Relaxed structures from a DFT study of interstitial H near the interface of HfO2/SiO2 on Si(001)

They can include metastable forms and reference structures, such as a clean host or a free molecule. Learned potentials proposed many of the starting structures, and made any amorphous part.

A periodic cell (H5Hf33O130Si122, net moment 1 μB), relaxed in r2SCAN:
290
Lattice="10.8885 0 0 0 10.8885 0 1.0762 -0.3654 37.9438" pbc="T T T"
O 2.846 2.749 0.122
O 8.31 8.13 0.175
Si 9.459 9.281 0.241
Si 4.028 3.871 0.264
Si 1.588 1.748 0.401
Si 2.001 7.061 0.357
Si 4.099 9.401 0.398
Si 7.509 1.812 0.548
Si 7.198 6.984 0.476
Si 9.181 3.593 0.585
Si 0.239 8.162 1.52
Si 2.824 0.067 1.594
Si 5.67 2.8 1.624
Si 8.483 0.034 1.694
Si 3.027 5.478 1.702
Si 5.63 8.21 1.723
Si 0.099 2.78 1.837
Si 8.306 5.4 1.777
Si 4.269 1.4 2.951
Si 9.782 6.811 2.977
Si 1.524 9.546 2.977
Si 7.032 9.589 3.027
Si 6.917 4.12 3.133
Si 1.558 4.175 3.053
Si 4.338 6.821 3.111
Si 9.779 1.309 3.176
Si 5.629 0.053 4.357
Si 8.334 2.72 4.412
Si 2.925 2.755 4.358
Si 0.209 5.507 4.422
Si 2.907 8.208 4.367
Si 8.402 8.183 4.352
Si 0.253 -0.039 4.476
Si 5.641 5.483 4.516
Si 9.711 4.108 5.741
Si 4.279 9.577 5.731
Si 1.6 1.389 5.77
Si 6.982 1.375 5.771
Si 4.249 4.096 5.785
Si 1.564 6.863 5.766
Si 7.052 6.855 5.787
Si 9.733 9.511 5.785
Si 2.947 0.036 7.145
Si 8.363 0.009 7.112
Si 5.635 2.742 7.124
Si 11.07 2.74 7.091
Si 2.906 5.488 7.115
Si 8.386 5.464 7.146
Si 5.659 8.234 7.098
Si 0.204 8.173 7.155
Si 1.521 4.127 8.438
Si 4.294 6.858 8.443
Si 4.318 1.39 8.512
Si 9.721 1.371 8.477
Si 7.002 4.088 8.485
Si 9.736 6.819 8.527
Si 1.57 9.545 8.491
Si 7.026 9.559 8.502
Si 11.067 -0.012 9.839
Si 2.892 2.782 9.762
Si 5.668 5.519 9.787
Si 2.951 8.194 9.847
Si 5.691 0.034 9.873
Si 8.349 2.716 9.855
Si 11.091 5.451 9.871
Si 8.368 8.184 9.88
Si 4.101 4.338 11.02
Si 1.584 1.379 11.094
Si 9.698 4.082 11.196
Si 1.56 6.849 11.203
Si 6.999 6.812 11.233
Si 4.363 9.533 11.201
Si 7.089 1.305 11.293
Si 9.722 9.527 11.278
H 4.971 3.391 12.026
Si 3.004 0.084 12.429
Si 11.074 2.652 12.44
Si 8.353 5.444 12.584
Si 2.92 5.563 12.587
Si 5.688 8.173 12.638
Si 11.109 8.175 12.587
Si 8.361 -0.065 12.717
Si 5.967 2.446 12.966
Si 1.571 4.022 13.702
Si 1.696 9.588 13.76
Si 9.812 1.313 13.94
Si 4.323 1.216 14.044
Si 9.758 6.783 13.952
Si 4.266 6.886 14.039
Si 7.113 4.11 14.121
Si 7.016 9.456 14.171
Si 2.661 2.506 15.083
Si 11.011 5.171 15.096
Si 0.588 0.172 15.172
Si 3.277 8.708 15.248
Si 8.826 2.964 15.251
Si 5.861 5.745 15.326
Si 5.103 10.293 15.325
Si 8.256 7.823 15.468
O 1.587 1.389 15.616
O 9.973 4.045 15.751
O 7.057 6.76 15.781
H 0.92 5.832 16.154
O 3.056 3.346 16.416
O 8.254 2.17 16.562
O 11.22 10.241 16.575
O 5.103 5.41 16.73
O 2.47 8.593 16.706
H 5.387 10.701 16.732
O 8.915 8.092 16.958
Si 1.288 9.345 17.553
O 6.505 3.565 17.858
Si 7.882 2.725 18.035
Si 2.603 3.38 17.97
O 10.045 5.916 17.987
O 1.086 3.984 18.11
Si 5.329 4.643 18.126
Si 9.784 7.503 18.206
O 11.214 8.255 18.259
O 9.236 3.484 18.55
O 2.689 1.887 18.561
O 3.851 4.19 18.652
Si 10.517 4.508 18.664
O 1.989 10.248 18.7
O 7.429 1.531 19
O 5.963 5.566 19.297
Si 2.082 0.754 19.525
O 8.993 7.732 19.634
O 0.579 1.274 19.887
O 6.668 10.081 19.989
O 10.738 4.783 20.233
Si 7.535 0.553 20.267
O 9.134 0.268 20.427
Si 6.39 5.193 20.816
O 2.944 0.588 20.876
Si 10.397 1.04 21.049
O 7.833 4.538 21.094
Si 9.196 7.996 21.226
Hf 5.998 8.81 21.32
O 5.285 4.162 21.443
O 6.382 6.67 21.511
O 10.367 8.961 21.578
O 7.092 1.209 21.666
O 3.254 5.764 21.663
Hf 9.723 4.474 21.831
O 10.038 2.427 21.89
O 4.145 8.239 21.879
O 9.324 6.59 22.087
O 1.548 7.702 22.15
O 7.858 8.579 22.058
O 2.851 3.149 22.17
Si 3.888 4.372 22.195
O 11.042 0.287 22.334
Si 3.012 7.192 22.369
O 5.387 10.288 22.582
Hf 3.152 1.041 22.791
O 11.293 4.822 23.15
Hf 0.69 9.24 23.121
Hf 7.582 6.646 23.335
O 2.581 9.963 23.288
Hf 6.579 0.855 23.548
O 4.905 1.968 23.588
O 1.59 1.819 23.734
O 6.469 5.018 23.82
O 3.838 4.609 23.852
Hf 10.435 1.547 23.954
O 8.41 1.994 24.009
O 8.86 4.874 23.953
O 3.344 7.216 24.045
O 5.877 7.626 24.037
Hf 4.434 9.202 24.128
Hf 1.845 3.834 24.176
Hf 10.428 6.041 24.735
O 11.46 7.836 24.658
O 10.63 10.61 24.731
O 8.728 7.462 24.789
O 6.217 10.152 24.898
Hf 7.503 3.616 25.012
Hf 5.038 5.933 24.983
O 3.715 0.344 25.056
O 10.998 3.078 25.257
O 1.377 5.487 25.469
O 6.582 1.678 25.552
Hf 4.541 2.208 25.723
O 2.715 3.017 25.901
O 5.586 4.02 25.929
Hf 2.153 7.324 26.009
O 3.712 8.78 26.03
O 6.696 6.281 26.322
O 3.757 6.031 26.506
O 8.599 9.778 26.523
O 9.787 6.002 26.609
Hf 6.815 -0.238 26.762
O 1.451 0.783 26.846
Hf 8.294 7.595 26.784
Hf 10.518 10.429 26.787
O 7.993 3.766 26.905
O 1.276 9.127 26.866
Hf 3.016 10.482 26.902
O 9.92 1.46 27.033
Hf 0.934 2.722 27.157
O 4.687 0.896 27.352
O 6.491 8.822 27.557
Hf 6.505 4.923 27.889
O 9.969 7.952 28.019
O 1.941 6.911 28.069
O 7.262 1.14 28.194
O 10.386 3.921 28.201
O 2.235 3.798 28.317
Hf 8.872 2.503 28.376
O 4.9 3.674 28.449
Hf 3.374 5.478 28.491
O 8.018 6.18 28.546
Hf 9.95 5.862 28.749
O 5.219 6.395 28.846
O 2.767 9.728 28.863
O 10.615 10.341 28.87
Hf 0.83 8.52 28.973
Hf 5.592 1.887 29.202
O 0.919 1.874 29.344
O 7.293 3.478 29.401
Hf 5.759 8.334 29.387
O 5.403 10.492 29.658
O 3.722 1.515 29.894
O 11.065 6.944 30.11
Hf 2.349 2.977 30.198
O 9.273 1.89 30.271
O 2.9 5.12 30.378
O 7.374 8.211 30.365
Hf 3.599 10.371 30.517
Hf 10.893 0.497 30.581
O 9.53 4.675 30.735
O 4.396 8.478 30.886
O 0.916 9.37 30.881
O 5.844 2.51 31.233
Hf 7.921 3.253 31.391
O 1.936 0.866 31.6
O 1.047 3.696 31.649
Si 7.704 8.411 31.934
Si 10.569 4.513 31.953
O 3.494 3.387 32.067
O 7.064 4.936 32.068
Hf 11.158 7.875 32.133
O 9.165 7.849 32.196
O 9.873 0.099 32.272
O 2.387 7.219 32.253
O 7.454 9.959 32.306
Si 4.823 2.604 32.507
Hf 2.507 5.192 32.456
O 7.8 1.714 32.622
O 11.228 5.823 32.618
O 3.2 9.844 32.694
O 6.493 7.597 32.752
Si 8.4 0.254 32.916
O 4.251 1.121 32.878
O 4.715 5.951 32.938
Si 2.736 0.482 32.988
Hf 4.048 7.96 32.953
O 9.748 3.602 33.056
Si 6.365 5.944 33.086
O 5.433 3.321 33.839
O 11.188 8.729 33.921
O 1.913 0.784 34.308
O 2.427 5.207 34.417
O 8.251 0.074 34.539
O 7.176 5.841 34.499
Si 9.97 3.448 34.718
O 3.404 7.626 34.81
O 11.495 2.892 35.056
O 8.774 2.521 35.246
O 9.246 7.475 35.23
O 3.474 2.546 35.316
O 9.628 4.923 35.272
Si 1.943 1.965 35.431
Si 5.101 2.806 35.366
Si 2.43 6.463 35.434
Si 10.743 8.148 35.351
O 6.186 1.578 35.517
Si 8.474 6.068 35.462
Si 7.799 1.251 35.55
O 11.811 6.99 35.722
O 5.426 3.82 36.603
O 10.795 9.236 36.588
O 1.849 1.279 36.897
O 2.859 5.897 36.898
O 8.15 0.79 37.049
O 7.853 6.004 36.962
H 5.824 9.608 37.131
H 10.746 3.65 37.2
O 4.094 7.9 37.865

A periodic cell (H5Hf33O130Si122, net moment 1 μB), relaxed in r2SCAN:
290
Lattice="10.8885 0 0 0 10.8885 0 1.0762 -0.3654 37.9438" pbc="T T T"
O 2.861 2.742 0.128
O 8.326 8.124 0.181
Si 9.47 9.28 0.245
Si 4.042 3.866 0.27
Si 1.599 1.745 0.404
Si 2.013 7.059 0.358
Si 4.111 9.399 0.397
Si 7.521 1.811 0.55
Si 7.208 6.982 0.479
Si 9.191 3.592 0.585
Si 0.252 8.16 1.525
Si 2.835 0.063 1.596
Si 5.684 2.793 1.635
Si 8.496 0.034 1.696
Si 3.039 5.477 1.704
Si 5.641 8.209 1.725
Si 0.108 2.779 1.838
Si 8.318 5.396 1.779
Si 4.28 1.391 2.958
Si 9.793 6.807 2.979
Si 1.54 9.543 2.983
Si 7.043 9.589 3.027
Si 6.936 4.117 3.143
Si 1.568 4.173 3.053
Si 4.352 6.819 3.113
Si 9.794 1.308 3.18
Si 8.414 8.183 4.347
Si 5.636 0.039 4.368
Si 8.357 2.718 4.425
Si 2.936 2.753 4.356
Si 0.223 5.504 4.425
Si 2.921 8.203 4.374
Si 0.27 -0.037 4.48
Si 5.655 5.483 4.519
Si 1.623 1.386 5.777
Si 6.987 1.375 5.767
Si 4.255 4.097 5.783
Si 9.74 4.104 5.758
Si 1.576 6.858 5.771
Si 7.067 6.86 5.787
Si 9.746 9.509 5.778
Si 4.293 9.557 5.754
Si 8.368 0.003 7.095
Si 0.226 2.743 7.115
Si 5.636 2.743 7.116
Si 2.917 5.485 7.125
Si 8.403 5.474 7.139
Si 5.669 8.207 7.132
Si 2.966 0.032 7.159
Si 0.214 8.173 7.153
Si 9.729 1.364 8.448
Si 4.333 1.398 8.528
Si 1.568 4.128 8.483
Si 6.991 4.114 8.457
Si 4.299 6.824 8.487
Si 9.755 6.818 8.528
Si 1.577 9.542 8.495
Si 7.041 9.561 8.501
Si 11.055 -0.014 9.827
Si 8.36 2.748 9.774
Si 2.951 2.791 9.832
Si 5.725 0.048 9.874
Si 5.645 5.453 9.857
Si 11.112 5.46 9.881
Si 2.964 8.201 9.857
Si 8.37 8.176 9.872
Si 1.563 1.383 11.074
Si 9.687 4.09 11.173
Si 1.594 6.838 11.221
Si 6.989 6.818 11.222
Si 4.373 9.558 11.206
Si 4.299 4.118 11.269
Si 9.71 9.526 11.264
Si 7.107 1.454 11.369
H 8.204 2.305 12.203
Si 2.962 0.086 12.409
Si 11.046 2.644 12.429
Si 2.953 5.519 12.611
Si 8.331 5.451 12.57
Si 5.676 8.176 12.637
Si 11.108 8.172 12.589
Si 8.339 -0.098 12.733
Si 5.628 2.752 12.679
Si 1.517 4.031 13.708
Si 1.669 9.605 13.76
Si 4.262 1.309 13.948
Si 9.785 1.298 13.941
Si 9.724 6.805 13.933
Si 6.996 4.12 14.036
Si 4.251 6.915 14.058
Si 6.992 9.453 14.18
Si 2.61 2.514 15.08
Si 10.925 5.169 15.073
Si 0.558 0.178 15.188
Si 8.714 2.95 15.186
Si 3.277 8.768 15.233
Si 5.846 5.761 15.328
Si 5.09 10.398 15.254
Si 8.238 7.828 15.479
O 1.56 1.39 15.642
O 9.83 4.069 15.675
O 7.059 6.75 15.803
H 0.827 5.792 16.158
O 3.043 3.344 16.41
O 8.165 2.179 16.521
O 11.201 10.234 16.585
H 5.365 -0.058 16.655
O 5.09 5.41 16.73
O 2.492 8.641 16.702
O 8.918 8.098 16.958
Si 1.287 9.35 17.554
O 6.465 3.555 17.89
Si 7.847 2.718 18.013
Si 2.581 3.382 17.961
O 10.021 5.909 17.989
O 1.056 3.973 18.085
Si 5.3 4.65 18.131
Si 9.787 7.5 18.203
O 11.229 8.232 18.244
O 9.213 3.47 18.507
O 2.675 1.892 18.561
O 3.816 4.207 18.649
Si 10.49 4.493 18.65
O 1.966 10.253 18.713
O 7.431 1.51 18.977
O 5.936 5.576 19.299
Si 2.068 0.763 19.528
O 9.001 7.739 19.632
O 0.567 1.286 19.893
O 6.663 10.076 19.987
O 10.715 4.751 20.221
Si 7.528 0.551 20.26
O 9.126 0.267 20.434
Si 6.38 5.194 20.812
O 2.934 0.596 20.877
Si 10.387 1.042 21.055
O 7.824 4.538 21.085
Si 9.194 7.997 21.226
Hf 5.994 8.807 21.318
O 5.279 4.16 21.444
O 6.377 6.668 21.513
O 10.363 8.962 21.584
O 7.078 1.214 21.654
O 3.249 5.765 21.666
Hf 9.712 4.472 21.831
O 10.027 2.425 21.9
O 4.14 8.24 21.882
O 9.319 6.588 22.083
O 7.854 8.577 22.055
O 2.843 3.152 22.173
Si 3.883 4.373 22.197
O 1.543 7.703 22.153
O 11.038 0.288 22.337
Si 3.008 7.193 22.371
O 5.387 10.286 22.58
Hf 3.144 1.043 22.791
O 11.286 4.822 23.147
Hf 0.687 9.242 23.124
Hf 7.578 6.645 23.334
O 2.578 9.964 23.289
Hf 6.574 0.857 23.54
O 4.899 1.968 23.585
O 1.584 1.82 23.737
O 6.464 5.018 23.821
O 3.834 4.609 23.854
Hf 10.429 1.547 23.958
O 8.403 1.992 24.008
O 8.854 4.873 23.953
O 3.341 7.216 24.047
O 5.874 7.626 24.039
Hf 4.432 9.203 24.128
Hf 1.839 3.835 24.175
Hf 10.424 6.041 24.734
O 11.456 7.837 24.661
O 10.628 10.609 24.734
O 8.724 7.462 24.788
O 6.214 10.155 24.895
Hf 7.498 3.616 25.013
Hf 5.034 5.933 24.985
O 3.711 0.345 25.057
O 10.993 3.081 25.259
O 6.576 1.68 25.549
O 1.374 5.488 25.468
Hf 4.536 2.209 25.722
O 2.711 3.018 25.901
O 5.582 4.02 25.931
Hf 2.15 7.325 26.009
O 3.71 8.78 26.03
O 6.693 6.281 26.323
O 3.754 6.032 26.508
O 8.596 9.778 26.523
O 9.783 6.003 26.608
Hf 6.813 -0.236 26.759
O 1.449 0.783 26.848
Hf 8.292 7.595 26.783
Hf 10.515 10.428 26.789
O 7.99 3.766 26.906
O 1.274 9.128 26.867
Hf 3.014 10.482 26.903
O 9.917 1.46 27.033
Hf 0.932 2.722 27.157
O 4.684 0.898 27.352
O 6.488 8.824 27.557
Hf 6.503 4.924 27.892
O 9.967 7.953 28.018
O 1.938 6.911 28.069
O 7.26 1.141 28.192
O 10.383 3.921 28.202
O 2.234 3.799 28.319
Hf 8.87 2.503 28.377
O 4.898 3.676 28.454
Hf 3.372 5.479 28.492
O 8.017 6.181 28.548
Hf 9.949 5.863 28.749
O 5.218 6.397 28.847
O 2.766 9.728 28.864
O 10.613 10.342 28.872
Hf 0.828 8.52 28.974
Hf 5.59 1.887 29.203
O 0.918 1.875 29.346
O 7.292 3.478 29.402
Hf 5.758 8.337 29.387
O 5.401 10.494 29.659
O 3.72 1.515 29.896
O 11.062 6.945 30.111
Hf 2.349 2.978 30.2
O 9.272 1.889 30.271
O 2.898 5.121 30.379
O 7.374 8.213 30.366
Hf 3.597 10.371 30.519
Hf 10.892 0.498 30.583
O 9.531 4.674 30.737
O 4.396 8.479 30.887
O 0.917 9.37 30.882
O 5.844 2.509 31.235
Hf 7.921 3.253 31.392
O 1.936 0.867 31.603
O 1.048 3.696 31.652
Si 7.704 8.413 31.935
Si 10.57 4.513 31.955
O 3.496 3.389 32.068
O 7.065 4.937 32.071
Hf 11.158 7.876 32.134
O 9.166 7.852 32.197
O 9.874 0.1 32.274
O 2.388 7.22 32.255
O 7.455 9.96 32.308
Si 4.824 2.605 32.51
Hf 2.507 5.193 32.457
O 7.802 1.716 32.625
O 11.229 5.823 32.619
O 3.201 9.845 32.696
O 6.494 7.598 32.753
Si 8.401 0.255 32.918
O 4.251 1.123 32.882
O 4.717 5.952 32.941
Si 2.737 0.483 32.99
Hf 4.049 7.961 32.954
O 9.751 3.602 33.06
Si 6.367 5.945 33.089
O 5.436 3.321 33.842
O 11.19 8.728 33.923
O 1.916 0.785 34.312
O 2.429 5.208 34.419
O 8.254 0.074 34.542
O 7.178 5.843 34.502
Si 9.973 3.448 34.721
O 3.406 7.627 34.812
O 11.499 2.892 35.061
O 9.25 7.476 35.233
O 3.479 2.549 35.322
O 8.778 2.521 35.25
O 9.63 4.923 35.274
Si 1.948 1.966 35.435
Si 5.106 2.805 35.369
Si 2.433 6.463 35.436
Si 10.747 8.148 35.354
O 6.19 1.577 35.519
Si 8.478 6.069 35.465
Si 7.803 1.25 35.553
O 11.814 6.99 35.726
O 5.436 3.816 36.608
O 10.801 9.235 36.592
O 1.857 1.28 36.901
O 2.864 5.897 36.9
O 7.859 6.005 36.966
O 8.153 0.79 37.052
H 5.836 9.605 37.131
H 10.756 3.652 37.201
O 4.106 7.897 37.865

A periodic cell (H5Hf33O130Si122, net moment 1 μB), relaxed in r2SCAN:
290
Lattice="10.8885 0 0 0 10.8885 0 1.0762 -0.3654 37.9438" pbc="T T T"
O 2.853 2.739 0.125
O 8.316 8.122 0.178
Si 9.462 9.275 0.244
Si 4.035 3.862 0.269
Si 1.591 1.742 0.404
Si 2.004 7.055 0.359
Si 4.101 9.396 0.402
Si 7.199 6.98 0.479
Si 7.511 1.807 0.552
Si 9.182 3.588 0.588
Si 0.241 8.155 1.525
Si 2.824 0.06 1.599
Si 5.674 2.789 1.635
Si 8.486 0.028 1.696
Si 3.032 5.47 1.702
Si 5.633 8.206 1.726
Si 0.1 2.774 1.839
Si 8.307 5.394 1.781
Si 4.269 1.389 2.961
Si 9.783 6.804 2.982
Si 1.526 9.539 2.983
Si 7.034 9.586 3.03
Si 6.923 4.113 3.143
Si 1.563 4.168 3.053
Si 4.343 6.812 3.111
Si 9.78 1.304 3.179
Si 5.629 0.042 4.368
Si 2.926 2.748 4.364
Si 8.342 2.714 4.425
Si 0.216 5.499 4.422
Si 2.91 8.194 4.367
Si 8.402 8.178 4.354
Si 0.253 -0.043 4.48
Si 5.643 5.478 4.522
Si 4.285 9.549 5.737
Si 1.604 1.378 5.776
Si 6.976 1.376 5.778
Si 4.25 4.09 5.791
Si 9.733 4.098 5.75
Si 7.06 6.847 5.791
Si 1.567 6.853 5.77
Si 9.732 9.508 5.786
Si 2.954 0.016 7.138
Si 8.357 0.007 7.109
Si 5.63 2.745 7.138
Si 11.088 2.731 7.115
Si 2.906 5.48 7.126
Si 8.4 5.455 7.142
Si 5.665 8.211 7.119
Si 0.203 8.167 7.154
Si 4.297 1.383 8.51
Si 9.703 1.374 8.479
Si 1.533 4.129 8.473
Si 6.999 4.112 8.486
Si 4.282 6.846 8.471
Si 9.739 6.817 8.527
Si 1.564 9.541 8.488
Si 7.02 9.564 8.506
Si 11.047 -0.019 9.825
Si 2.899 2.767 9.799
Si 5.66 5.512 9.825
Si 5.688 0.046 9.876
Si 8.329 2.719 9.859
Si 11.089 5.453 9.882
Si 2.945 8.198 9.851
Si 8.367 8.186 9.873
H 5.43 3.046 10.335
Si 1.554 1.369 11.081
Si 4.42 3.99 11.165
Si 9.687 4.083 11.197
Si 1.611 6.804 11.21
Si 6.999 6.827 11.232
Si 4.359 9.538 11.199
Si 7.041 1.347 11.316
Si 9.725 9.517 11.27
Si 2.976 0.085 12.412
Si 11.063 2.651 12.437
Si 3 5.496 12.589
Si 8.344 5.456 12.582
Si 5.686 8.186 12.637
Si 11.134 8.153 12.586
Si 8.353 -0.063 12.703
Si 5.716 2.687 12.738
Si 1.559 4.028 13.696
Si 1.678 9.603 13.757
Si 9.795 1.314 13.934
Si 9.745 6.804 13.942
Si 4.283 1.289 13.973
Si 4.265 6.905 14.043
Si 7.034 4.123 14.065
Si 7.015 9.472 14.167
Si 2.627 2.51 15.082
Si 10.97 5.175 15.071
Si 0.564 0.179 15.178
Si 8.758 2.961 15.205
Si 3.281 8.756 15.233
Si 5.859 5.768 15.328
Si 5.106 10.371 15.269
Si 8.252 7.841 15.473
O 1.566 1.391 15.632
O 9.894 4.062 15.686
O 7.069 6.764 15.79
H 0.879 5.799 16.151
O 3.051 3.343 16.413
O 8.202 2.185 16.532
O 11.205 10.238 16.576
H 5.378 -0.092 16.673
O 5.104 5.42 16.73
O 2.491 8.634 16.699
O 8.924 8.106 16.957
Si 1.291 9.354 17.549
O 6.48 3.56 17.877
Si 7.863 2.726 18.019
Si 2.592 3.386 17.964
O 10.036 5.917 17.982
O 1.07 3.981 18.092
Si 5.315 4.653 18.128
Si 9.792 7.506 18.201
O 11.231 8.245 18.247
O 9.223 3.483 18.518
O 2.685 1.898 18.566
O 3.831 4.21 18.646
Si 10.503 4.505 18.652
O 1.978 10.26 18.701
O 7.438 1.52 18.982
O 5.952 5.575 19.298
Si 2.076 0.764 19.527
O 9.004 7.739 19.63
O 0.573 1.284 19.889
O 6.668 10.081 19.986
O 10.725 4.769 20.222
Si 7.534 0.555 20.261
O 9.132 0.269 20.432
Si 6.388 5.195 20.814
O 2.94 0.592 20.877
Si 10.394 1.043 21.053
O 7.831 4.539 21.088
Si 9.199 7.998 21.224
Hf 5.999 8.811 21.317
O 5.284 4.162 21.442
O 6.382 6.67 21.512
O 10.368 8.963 21.581
O 7.085 1.215 21.656
O 3.254 5.766 21.664
Hf 9.72 4.476 21.83
O 10.035 2.428 21.895
O 4.146 8.241 21.879
O 9.324 6.591 22.083
O 7.859 8.58 22.053
O 2.85 3.151 22.17
Si 3.888 4.374 22.195
O 1.548 7.704 22.15
O 11.043 0.289 22.335
Si 3.013 7.194 22.369
O 5.391 10.288 22.579
Hf 3.15 1.043 22.791
O 11.293 4.823 23.147
Hf 0.692 9.242 23.122
Hf 7.583 6.647 23.333
O 2.583 9.964 23.288
Hf 6.579 0.858 23.541
O 4.904 1.968 23.585
O 1.59 1.821 23.735
O 6.47 5.019 23.82
O 3.839 4.61 23.852
Hf 10.434 1.548 23.956
O 8.409 1.993 24.007
O 8.86 4.874 23.951
O 3.346 7.217 24.045
O 5.879 7.627 24.038
Hf 4.436 9.203 24.127
Hf 1.845 3.836 24.175
Hf 10.429 6.042 24.734
O 11.461 7.837 24.659
O 10.632 10.61 24.732
O 8.729 7.462 24.788
O 6.219 10.155 24.894
Hf 7.503 3.617 25.012
Hf 5.039 5.934 24.983
O 3.715 0.345 25.055
O 10.998 3.081 25.258
O 6.581 1.68 25.548
O 1.378 5.488 25.468
Hf 4.541 2.209 25.722
O 2.716 3.018 25.9
O 5.587 4.02 25.929
Hf 2.155 7.325 26.009
O 3.714 8.781 26.029
O 6.697 6.281 26.323
O 3.758 6.032 26.506
O 8.6 9.778 26.522
O 9.787 6.002 26.608
Hf 6.816 -0.237 26.759
O 1.453 0.783 26.846
Hf 8.296 7.595 26.784
Hf 10.519 10.428 26.787
O 7.994 3.766 26.905
O 1.278 9.127 26.866
Hf 3.017 10.482 26.902
O 9.921 1.46 27.032
Hf 0.935 2.722 27.157
O 4.689 0.897 27.351
O 6.492 8.823 27.556
Hf 6.506 4.923 27.89
O 9.97 7.952 28.018
O 1.942 6.911 28.068
O 7.263 1.14 28.192
O 10.387 3.921 28.201
O 2.237 3.798 28.317
Hf 8.873 2.503 28.377
O 4.901 3.674 28.45
Hf 3.376 5.478 28.491
O 8.02 6.18 28.547
Hf 9.952 5.861 28.749
O 5.22 6.395 28.846
O 2.769 9.728 28.863
O 10.616 10.341 28.871
Hf 0.831 8.519 28.974
Hf 5.593 1.886 29.203
O 0.92 1.874 29.344
O 7.295 3.477 29.401
Hf 5.76 8.335 29.387
O 5.404 10.493 29.659
O 3.722 1.515 29.894
O 11.066 6.943 30.11
Hf 2.35 2.977 30.199
O 9.274 1.888 30.271
O 2.9 5.119 30.377
O 7.375 8.21 30.365
Hf 3.6 10.371 30.518
Hf 10.894 0.497 30.582
O 9.532 4.673 30.736
O 4.398 8.479 30.886
O 0.918 9.369 30.881
O 5.845 2.508 31.234
Hf 7.923 3.252 31.392
O 1.937 0.866 31.601
O 1.049 3.695 31.651
Si 7.705 8.41 31.934
Si 10.571 4.512 31.955
O 3.497 3.387 32.066
O 7.065 4.934 32.07
Hf 11.159 7.875 32.134
O 9.166 7.848 32.195
O 9.875 0.098 32.272
O 2.389 7.219 32.253
O 7.456 9.957 32.307
Si 4.825 2.603 32.508
Hf 2.509 5.191 32.456
O 7.802 1.713 32.623
O 11.23 5.822 32.619
O 3.201 9.843 32.695
O 6.495 7.596 32.752
Si 8.402 0.252 32.917
O 4.251 1.121 32.879
O 4.717 5.95 32.939
Si 2.737 0.481 32.989
Hf 4.049 7.959 32.954
O 9.75 3.601 33.058
Si 6.367 5.943 33.087
O 5.434 3.319 33.841
O 11.188 8.727 33.923
O 1.914 0.783 34.309
O 2.429 5.205 34.418
O 8.254 0.072 34.54
O 7.176 5.839 34.501
Si 9.971 3.446 34.72
O 3.406 7.624 34.811
O 11.497 2.889 35.06
O 8.775 2.518 35.248
O 9.247 7.472 35.232
O 3.476 2.544 35.32
O 9.628 4.92 35.274
Si 1.945 1.963 35.434
Si 5.104 2.801 35.368
Si 2.432 6.46 35.435
Si 10.745 8.144 35.353
O 6.188 1.573 35.515
Si 8.475 6.066 35.465
Si 7.801 1.248 35.551
O 11.813 6.987 35.723
O 5.432 3.811 36.607
O 10.797 9.231 36.592
O 1.852 1.276 36.9
O 2.861 5.894 36.899
O 7.854 6.001 36.965
O 8.149 0.789 37.051
H 5.825 9.605 37.135
H 10.745 3.645 37.203
O 4.096 7.895 37.868
